Relaxed structures: I4/mmm Nd2O2Te(101) on Cmcm CaSO4(001)

3 cells of Nd2O2Te(101) on 4 of CaSO4(001), with [13-1] along [1-10]; the film is strained by +3.0% and +1.8% in the plane and −2.5% along its normal. The learned potential PET-MAD placed the film on the substrate, for up to three pairs of terminations. DFT then relaxed up to 6 Å on each side of the interface, with the rest of the substrate held and the rest of the film rigid, and the same atoms of each slab alone.

The interface (24 Ca, 30 Nd, 126 O, 24 S and 15 Te atoms), relaxed in r2SCAN+rVV10:
219
Lattice="9.2968 0 0 1.08 9.2339 0 0 0 53.76" pbc="T T F"
O 3.858 0.873 7.125
O 8.506 0.873 7.125
O 4.398 5.49 7.125
O 9.046 5.49 7.125
O 1.76 1.453 8.242
O 6.409 1.453 8.242
O 3.531 3.028 8.236
O 8.179 3.028 8.236
O 2.3 6.07 8.242
O 6.949 6.07 8.242
O 4.071 7.645 8.236
O 8.719 7.645 8.236
S 3.244 1.568 8.255
S 7.892 1.568 8.255
Ca 1.138 3.932 8.345
Ca 5.787 3.932 8.345
S 3.784 6.185 8.255
S 8.432 6.185 8.255
Ca 1.678 8.549 8.345
Ca 6.327 8.549 8.345
O 3.792 0.959 9.5
O 8.44 0.959 9.5
O 4.332 5.576 9.5
O 8.98 5.576 9.5
O 1.389 3.661 10.613
O 6.038 3.661 10.613
O 1.93 8.278 10.613
O 6.578 8.278 10.613
Ca 4.038 0.687 11.789
Ca 8.686 0.687 11.789
O 1.666 1.557 11.804
O 6.315 1.557 11.804
S 1.976 3.002 11.802
S 6.624 3.002 11.802
O 3.447 3.141 11.806
O 8.095 3.141 11.806
Ca 4.578 5.303 11.789
Ca 9.226 5.303 11.789
O 2.206 6.174 11.804
O 6.855 6.174 11.804
S 2.516 7.619 11.802
S 7.164 7.619 11.802
O 3.987 7.758 11.806
O 8.635 7.758 11.806
O 1.382 3.671 12.978
O 6.03 3.671 12.978
O 1.922 8.288 12.978
O 6.57 8.288 12.978
O 3.807 0.946 14.104
O 8.455 0.946 14.104
O 4.347 5.563 14.104
O 8.995 5.563 14.104
O 1.751 1.469 15.284
O 6.399 1.469 15.284
S 3.219 1.606 15.284
S 7.868 1.606 15.284
O 3.526 3.049 15.284
O 8.175 3.049 15.284
Ca 1.154 3.927 15.284
Ca 5.802 3.927 15.284
O 2.291 6.086 15.284
O 6.939 6.086 15.284
S 3.759 6.223 15.284
S 8.408 6.223 15.284
O 4.066 7.666 15.284
O 8.715 7.666 15.284
Ca 1.694 8.544 15.284
Ca 6.342 8.544 15.284
O 3.807 0.946 16.463
O 8.455 0.946 16.463
O 4.347 5.563 16.463
O 8.995 5.563 16.463
O 1.382 3.671 17.59
O 6.03 3.671 17.59
O 1.922 8.288 17.59
O 6.57 8.288 17.59
Ca 4.035 0.69 18.77
Ca 8.683 0.69 18.77
O 1.662 1.568 18.77
O 6.311 1.568 18.77
S 1.969 3.011 18.77
S 6.618 3.011 18.77
O 3.438 3.148 18.77
O 8.086 3.148 18.77
Ca 4.575 5.307 18.77
Ca 9.223 5.307 18.77
O 2.202 6.185 18.77
O 6.85 6.185 18.77
S 2.509 7.628 18.77
S 7.158 7.628 18.77
O 3.978 7.765 18.77
O 8.626 7.765 18.77
O 1.382 3.671 19.949
O 6.03 3.671 19.949
O 1.922 8.288 19.949
O 6.57 8.288 19.949
O 3.807 0.946 21.076
O 8.455 0.946 21.076
O 4.347 5.563 21.076
O 8.995 5.563 21.076
O 1.742 1.486 22.244
O 3.518 3.069 22.237
Ca 5.787 3.914 22.212
O 6.929 6.083 22.248
O 4.053 7.665 22.236
O 6.411 1.471 22.275
S 3.229 1.605 22.282
S 7.881 1.599 22.267
O 8.196 3.043 22.284
Ca 1.179 3.882 22.31
O 2.28 6.073 22.267
S 3.751 6.223 22.251
S 8.399 6.219 22.251
O 8.733 7.657 22.286
Ca 1.744 8.563 22.268
Ca 6.297 8.59 22.278
O 8.488 0.924 23.444
O 8.983 5.518 23.428
O 4.353 5.56 23.435
O 3.811 0.969 23.454
O 6.012 3.649 24.522
O 6.434 8.126 24.507
O 2.247 8.406 24.626
O 1.422 3.509 24.78
Ca 4.376 5.134 25.641
O 2.082 6.212 25.634
Ca 8.688 0.566 25.696
O 6.472 1.559 25.724
S 6.622 3.032 25.71
Ca 9.149 5.494 25.658
S 7.029 7.66 25.735
O 8.522 7.756 25.661
O 8.065 3.338 25.82
S 2.563 7.605 25.836
O 6.701 6.215 25.998
O 4.002 7.488 26.133
S 1.728 3.138 26.183
O 3.184 3.227 26.427
O 1.285 1.746 26.474
O 5.917 3.585 26.895
O 6.561 8.419 26.914
O 1.849 8.275 26.954
O 0.986 4.094 27.055
Ca 5.124 1.392 27.764
Nd 5.781 6.925 28.791
Nd 1.668 0.494 28.918
Nd 8.488 3.662 28.853
O 7.816 5.879 28.973
O 5.022 9.223 29.005
O 1.179 2.645 29.256
Te 7.685 0.532 29.531
Te 5.155 3.63 30.139
Te 2.513 6.652 30.106
O 6.214 7.298 30.937
O 8.927 4.155 30.998
O 2.326 0.987 31.08
Nd 8.408 6.408 31.166
Nd 4.51 0.316 31.309
Nd 1.841 3.298 31.287
Nd 4.905 6.077 32.543
Nd 7.616 3.012 32.569
Nd 2.136 9.081 32.614
O 7.134 5.31 32.848
O 0.5 2.158 32.87
O 4.383 8.345 32.898
Te 4.284 2.712 33.845
Te 1.545 5.79 33.845
Te 8.103 8.868 33.845
O 1.466 0.211 34.802
O 8.024 3.289 34.802
O 5.285 6.367 34.802
Nd 0.937 2.599 35.123
Nd 7.495 5.677 35.123
Nd 4.756 8.755 35.123
Nd 6.699 2.006 36.334
Nd 3.961 5.084 36.334
Nd 1.222 8.162 36.334
O 8.909 1.305 36.66
O 6.17 4.383 36.66
O 3.431 7.461 36.66
Te 3.35 1.881 37.61
Te 0.611 4.959 37.61
Te 7.169 8.037 37.61
O 7.09 2.458 38.567
O 4.351 5.536 38.567
O 1.612 8.614 38.567
Nd 9.299 1.768 38.888
Nd 6.561 4.846 38.888
Nd 3.822 7.924 38.888
Nd 5.765 1.175 40.099
Nd 3.026 4.253 40.099
Nd 9.584 7.331 40.099
O 7.975 0.474 40.424
O 5.236 3.552 40.424
O 2.497 6.63 40.424
Te 2.416 1.05 41.375
Te 8.973 4.127 41.375
Te 6.234 7.205 41.375
O 6.165 1.592 42.389
O 3.426 4.67 42.389
O 9.984 7.748 42.389
Nd 8.428 0.852 42.664
Nd 5.689 3.929 42.664
Nd 2.95 7.008 42.664
Nd 4.863 0.438 44.056
Nd 2.124 3.516 44.056
Nd 8.682 6.594 44.056
O 4.375 2.757 44.301
O 1.637 5.835 44.301
O 8.194 8.913 44.301
Te 1.589 0.279 45.326
Te 8.146 3.357 45.326
Te 5.407 6.434 45.326
O 5.557 1.053 46.259
O 2.818 4.131 46.259
O 9.376 7.209 46.259
Nd 7.681 0.188 46.387
Nd 4.942 3.265 46.387
Nd 2.203 6.343 46.387

The strained slab of I4/mmm Nd2O2Te(101) alone (30 Nd, 30 O and 15 Te atoms), relaxed in r2SCAN+rVV10:
75
Lattice="9.2968 0 0 1.08 9.2339 0 0 0 30.72" pbc="T T F"
Nd 1.916 0.468 6.727
Nd 8.474 3.546 6.727
Nd 5.735 6.624 6.727
O 1.301 2.679 6.768
O 7.859 5.757 6.768
O 5.12 8.835 6.768
Te 8.062 0.428 7.775
Te 5.323 3.506 7.775
Te 2.584 6.584 7.775
O 2.535 1.018 8.752
O 9.093 4.096 8.752
O 6.354 7.174 8.752
Nd 4.736 0.219 8.928
Nd 1.998 3.297 8.928
Nd 8.555 6.375 8.928
Nd 7.79 2.938 10.347
Nd 5.051 6.016 10.347
Nd 2.312 9.094 10.347
O 0.739 2.175 10.61
O 7.297 5.253 10.61
O 4.558 8.331 10.61
Te 4.469 2.695 11.592
Te 1.73 5.773 11.592
Te 8.288 8.851 11.592
O 1.651 0.195 12.549
O 8.209 3.273 12.549
O 5.47 6.351 12.549
Nd 1.122 2.582 12.87
Nd 7.68 5.66 12.87
Nd 4.941 8.738 12.87
Nd 6.885 1.99 14.081
Nd 4.146 5.068 14.081
Nd 1.407 8.146 14.081
O 9.095 1.289 14.407
O 6.356 4.367 14.407
O 3.617 7.444 14.407
Te 3.535 1.864 15.357
Te 0.796 4.942 15.357
Te 7.354 8.02 15.357
O 7.275 2.441 16.314
O 4.536 5.519 16.314
O 1.797 8.597 16.314
Nd 9.485 1.751 16.634
Nd 6.746 4.829 16.634
Nd 4.007 7.907 16.634
Nd 5.951 1.158 17.846
Nd 3.212 4.236 17.846
Nd 9.77 7.314 17.846
O 8.161 0.457 18.171
O 5.422 3.535 18.171
O 2.683 6.613 18.171
Te 2.601 1.033 19.122
Te 9.159 4.111 19.122
Te 6.42 7.189 19.122
O 6.351 1.576 20.136
O 3.612 4.654 20.136
O 10.17 7.731 20.136
Nd 8.614 0.835 20.411
Nd 5.875 3.913 20.411
Nd 3.136 6.991 20.411
Nd 5.048 0.421 21.803
Nd 2.309 3.499 21.803
Nd 8.867 6.577 21.803
O 4.561 2.741 22.048
O 1.822 5.819 22.048
O 8.38 8.896 22.048
Te 1.774 0.262 23.073
Te 8.332 3.34 23.073
Te 5.593 6.418 23.073
O 5.743 1.036 24.006
O 3.004 4.114 24.006
O 9.562 7.192 24.006
Nd 7.866 0.171 24.134
Nd 5.127 3.249 24.134
Nd 2.388 6.327 24.134
